Relaxed structures: Fm-3m Li2O(111) on P-3m1 Ge2Sb2Te5(0001)

7 cells of Li2O(111) on 4 of Ge2Sb2Te5(0001), with [12-3] along [11-20]; the film is strained by −0.6% and −0.6% in the plane and +0.4% along its normal. The learned potential PET-MAD placed the film on the substrate, for up to three pairs of terminations. DFT then relaxed up to 6 Å on each side of the interface, with the rest of the substrate held and the rest of the film rigid, and the same atoms of each slab alone.

The interface (16 Ge, 98 Li, 49 O, 16 Sb and 40 Te atoms), relaxed in r2SCAN+rVV10:
219
Lattice="8.4865 0 0 -4.2433 7.3495 0 0 0 64.8" pbc="T T F"
Te 2.125 1.227 6.702
Te 6.368 1.227 6.702
Te 0.003 4.902 6.702
Te 4.247 4.902 6.702
Sb 0.006 0.004 8.408
Sb 4.249 0.004 8.408
Sb -2.116 3.679 8.408
Sb 2.127 3.679 8.408
Te 0.002 2.452 10.423
Te 4.245 2.452 10.423
Te -2.12 6.127 10.423
Te 2.124 6.127 10.423
Ge 2.122 1.225 12.083
Ge 6.365 1.225 12.083
Ge 0 4.9 12.083
Ge 4.243 4.9 12.083
Te 0 0 13.802
Te 4.243 0 13.802
Te -2.122 3.675 13.802
Te 2.122 3.675 13.802
Ge 0 2.45 15.521
Ge 4.243 2.45 15.521
Ge -2.122 6.125 15.521
Ge 2.122 6.125 15.521
Te 2.122 1.225 17.18
Te 6.365 1.225 17.18
Te 0 4.9 17.18
Te 4.243 4.9 17.18
Sb 0 0 19.209
Sb 4.243 0 19.209
Sb -2.122 3.675 19.209
Sb 2.122 3.675 19.209
Te 0 2.45 20.912
Te 4.243 2.45 20.912
Te -2.122 6.125 20.912
Te 2.122 6.125 20.912
Te 2.122 1.225 24.022
Te 6.365 1.225 24.022
Te 0 4.9 24.022
Te 4.243 4.9 24.022
Sb 0 0 25.725
Sb 4.243 0 25.725
Sb -2.122 3.675 25.725
Sb 2.122 3.675 25.725
Te 0 2.45 27.754
Te 4.243 2.45 27.754
Te -2.122 6.125 27.754
Te 2.122 6.125 27.754
Ge 2.122 1.225 29.413
Ge 6.365 1.225 29.413
Ge 0 4.9 29.413
Ge 4.243 4.9 29.413
Te 0 0 31.132
Te 4.243 0 31.132
Te -2.122 3.675 31.132
Te 2.122 3.675 31.132
Ge 0 2.45 32.851
Ge 4.243 2.45 32.851
Ge -2.122 6.125 32.851
Ge 2.122 6.125 32.851
Te 2.148 1.216 34.526
Te 6.383 1.213 34.525
Te 0.022 4.887 34.513
Te 4.266 4.882 34.527
Sb 4.227 0.004 36.515
Sb 8.472 0.005 36.53
Sb -2.13 3.688 36.52
Sb 2.099 3.688 36.522
Te 4.263 2.438 38.195
Te 0.028 2.425 38.257
Te -2.105 6.112 38.251
Te 2.149 6.121 38.251
Li 6.749 0.347 41.015
Li 1.299 1.377 41.01
Li -1.141 3.486 41.02
Li 1.902 4.529 41.022
Li 4.915 5.582 41.015
Li -0.524 6.64 41.019
Li 4.324 2.435 41.063
O 3.109 1.032 41.679
O 6.143 2.086 41.681
O 0.688 3.137 41.676
O 3.714 4.187 41.682
O -1.74 5.232 41.677
O 1.288 6.285 41.679
O -4.165 7.335 41.666
Li 4.931 0.679 42.336
Li -0.522 1.736 42.327
Li 2.497 2.784 42.335
Li 5.537 3.841 42.337
Li 0.079 4.885 42.33
Li 3.107 5.939 42.329
Li -2.348 6.981 42.328
Li 3.108 1.033 43.658
Li 6.144 2.085 43.658
Li 0.683 3.135 43.662
Li 3.714 4.187 43.659
Li -1.739 5.236 43.661
Li 1.291 6.282 43.662
Li -4.165 7.335 43.656
O 4.928 0.684 44.321
O -0.526 1.735 44.32
O 2.503 2.785 44.321
O 5.535 3.836 44.321
O 0.078 4.885 44.321
O 3.109 5.936 44.32
O -2.347 6.984 44.319
Li 6.747 0.335 44.979
Li 1.291 1.384 44.979
Li 4.322 2.435 44.978
Li -1.134 3.485 44.98
Li 1.897 4.534 44.98
Li 4.927 5.585 44.979
Li -0.528 6.635 44.98
Li 4.928 0.685 46.298
Li -0.528 1.735 46.298
Li 2.503 2.785 46.298
Li 5.534 3.835 46.298
Li 0.079 4.885 46.298
Li 3.11 5.935 46.298
Li -2.346 6.985 46.298
O 6.747 0.335 46.96
O 1.291 1.385 46.96
O 4.322 2.435 46.96
O -1.134 3.485 46.96
O 1.897 4.535 46.96
O 4.928 5.585 46.96
O -0.528 6.635 46.96
Li 3.11 1.035 47.621
Li 6.14 2.085 47.621
Li 0.685 3.135 47.621
Li 3.716 4.185 47.621
Li -1.74 5.235 47.621
Li 1.291 6.285 47.621
Li -4.165 7.335 47.621
Li 6.747 0.335 48.945
Li 1.291 1.385 48.945
Li 4.322 2.435 48.945
Li -1.134 3.485 48.945
Li 1.897 4.535 48.945
Li 4.928 5.585 48.945
Li -0.528 6.635 48.945
O 3.11 1.035 49.607
O 6.14 2.085 49.607
O 0.685 3.135 49.607
O 3.716 4.185 49.607
O -1.74 5.235 49.607
O 1.291 6.285 49.607
O -4.165 7.335 49.607
Li 4.928 0.685 50.269
Li -0.528 1.735 50.269
Li 2.503 2.785 50.269
Li 5.534 3.835 50.269
Li 0.079 4.885 50.269
Li 3.11 5.935 50.269
Li -2.346 6.985 50.269
Li 3.11 1.035 51.592
Li 6.14 2.085 51.592
Li 0.685 3.135 51.592
Li 3.716 4.185 51.592
Li -1.74 5.235 51.592
Li 1.291 6.285 51.592
Li -4.165 7.335 51.592
O 4.928 0.685 52.254
O -0.528 1.735 52.254
O 2.503 2.785 52.254
O 5.534 3.835 52.254
O 0.079 4.885 52.254
O 3.11 5.935 52.254
O -2.346 6.985 52.254
Li 6.747 0.335 52.916
Li 1.291 1.385 52.916
Li 4.322 2.435 52.916
Li -1.134 3.485 52.916
Li 1.897 4.535 52.916
Li 4.928 5.585 52.916
Li -0.528 6.635 52.916
Li 4.929 0.684 54.223
Li -0.527 1.734 54.223
Li 2.504 2.784 54.223
Li 5.535 3.834 54.223
Li 0.08 4.884 54.223
Li 3.11 5.934 54.223
Li -2.345 6.984 54.223
O 6.752 0.334 54.871
O 1.296 1.384 54.871
O 4.327 2.434 54.871
O -1.129 3.484 54.871
O 1.902 4.534 54.871
O 4.933 5.584 54.871
O -0.523 6.634 54.871
Li 3.109 1.033 55.532
Li 6.14 2.083 55.532
Li 0.684 3.133 55.532
Li 3.715 4.183 55.532
Li -1.74 5.233 55.532
Li 1.29 6.283 55.532
Li -4.165 7.333 55.532
Li 6.75 0.336 56.847
Li 1.295 1.386 56.847
Li 4.326 2.436 56.847
Li -1.13 3.486 56.847
Li 1.901 4.536 56.847
Li 4.932 5.586 56.847
Li -0.524 6.636 56.847
O 3.112 1.034 57.509
O 6.143 2.084 57.509
O 0.688 3.134 57.509
O 3.718 4.184 57.509
O -1.737 5.234 57.509
O 1.294 6.284 57.509
O -4.162 7.334 57.509
Li 4.928 0.684 58.141
Li -0.527 1.734 58.141
Li 2.504 2.784 58.141
Li 5.535 3.834 58.141
Li 0.079 4.884 58.141
Li 3.11 5.934 58.141
Li -2.346 6.984 58.141

The strained slab of Fm-3m Li2O(111) alone (98 Li and 49 O atoms), relaxed in r2SCAN+rVV10:
147
Lattice="8.4865 0 0 -4.2433 7.3495 0 0 0 30.24" pbc="T T F"
Li 6.748 0.335 6.566
Li 1.292 1.385 6.566
Li 4.323 2.435 6.566
Li -1.133 3.485 6.566
Li 1.898 4.535 6.566
Li 4.929 5.584 6.566
Li -0.527 6.634 6.566
O 3.111 1.035 7.195
O 6.142 2.085 7.195
O 0.686 3.135 7.195
O 3.717 4.185 7.195
O -1.739 5.235 7.195
O 1.292 6.285 7.195
O -4.163 7.335 7.195
Li 4.929 0.685 7.862
Li -0.527 1.735 7.862
Li 2.504 2.785 7.862
Li 5.535 3.835 7.862
Li 0.079 4.885 7.862
Li 3.11 5.935 7.862
Li -2.345 6.985 7.862
Li 3.111 1.035 9.18
Li 6.141 2.085 9.18
Li 0.686 3.135 9.18
Li 3.717 4.185 9.18
Li -1.739 5.235 9.18
Li 1.292 6.285 9.18
Li -4.164 7.335 9.18
O 4.929 0.686 9.838
O -0.526 1.736 9.838
O 2.505 2.786 9.838
O 5.535 3.835 9.838
O 0.08 4.886 9.838
O 3.111 5.935 9.838
O -2.345 6.985 9.838
Li 6.747 0.336 10.498
Li 1.292 1.386 10.498
Li 4.323 2.436 10.498
Li -1.133 3.486 10.498
Li 1.898 4.536 10.498
Li 4.929 5.585 10.498
Li -0.527 6.635 10.498
Li 4.929 0.686 11.81
Li -0.527 1.736 11.81
Li 2.504 2.786 11.81
Li 5.535 3.836 11.81
Li 0.08 4.886 11.81
Li 3.11 5.936 11.81
Li -2.345 6.986 11.81
O 6.748 0.337 12.472
O 1.292 1.386 12.472
O 4.323 2.436 12.472
O -1.133 3.486 12.472
O 1.898 4.536 12.472
O 4.929 5.586 12.472
O -0.527 6.636 12.472
Li 3.111 1.036 13.133
Li 6.141 2.086 13.133
Li 0.686 3.136 13.133
Li 3.717 4.186 13.133
Li -1.739 5.236 13.133
Li 1.292 6.286 13.133
Li -4.164 7.336 13.133
Li 6.748 0.337 14.457
Li 1.292 1.386 14.457
Li 4.323 2.436 14.457
Li -1.133 3.486 14.457
Li 1.898 4.536 14.457
Li 4.929 5.586 14.457
Li -0.527 6.636 14.457
O 3.111 1.036 15.119
O 6.141 2.086 15.119
O 0.686 3.136 15.119
O 3.717 4.186 15.119
O -1.739 5.236 15.119
O 1.292 6.286 15.119
O -4.164 7.336 15.119
Li 4.929 0.686 15.78
Li -0.527 1.736 15.78
Li 2.504 2.786 15.78
Li 5.535 3.836 15.78
Li 0.08 4.886 15.78
Li 3.11 5.936 15.78
Li -2.345 6.986 15.78
Li 3.111 1.036 17.104
Li 6.141 2.086 17.104
Li 0.686 3.136 17.104
Li 3.717 4.186 17.104
Li -1.739 5.236 17.104
Li 1.292 6.286 17.104
Li -4.164 7.336 17.104
O 4.929 0.686 17.766
O -0.527 1.736 17.766
O 2.504 2.786 17.766
O 5.535 3.836 17.766
O 0.08 4.886 17.766
O 3.11 5.936 17.766
O -2.345 6.986 17.766
Li 6.748 0.337 18.427
Li 1.292 1.386 18.427
Li 4.323 2.436 18.427
Li -1.133 3.486 18.427
Li 1.898 4.536 18.427
Li 4.929 5.586 18.427
Li -0.527 6.636 18.427
Li 4.93 0.685 19.735
Li -0.526 1.735 19.735
Li 2.505 2.785 19.735
Li 5.536 3.835 19.735
Li 0.081 4.885 19.735
Li 3.111 5.935 19.735
Li -2.344 6.985 19.735
O 6.753 0.335 20.383
O 1.297 1.385 20.383
O 4.328 2.435 20.383
O -1.128 3.485 20.383
O 1.903 4.535 20.383
O 4.934 5.585 20.383
O -0.522 6.635 20.383
Li 3.11 1.034 21.044
Li 6.141 2.084 21.044
Li 0.685 3.134 21.044
Li 3.716 4.184 21.044
Li -1.74 5.234 21.044
Li 1.291 6.284 21.044
Li -4.164 7.334 21.044
Li 6.751 0.338 22.359
Li 1.296 1.388 22.359
Li 4.327 2.438 22.359
Li -1.129 3.487 22.359
Li 1.902 4.537 22.359
Li 4.933 5.587 22.359
Li -0.523 6.637 22.359
O 3.113 1.036 23.021
O 6.144 2.086 23.021
O 0.688 3.136 23.021
O 3.719 4.186 23.021
O -1.736 5.235 23.021
O 1.295 6.285 23.021
O -4.161 7.335 23.021
Li 4.929 0.685 23.653
Li -0.526 1.735 23.653
Li 2.505 2.785 23.653
Li 5.535 3.835 23.653
Li 0.08 4.885 23.653
Li 3.111 5.935 23.653
Li -2.345 6.985 23.653
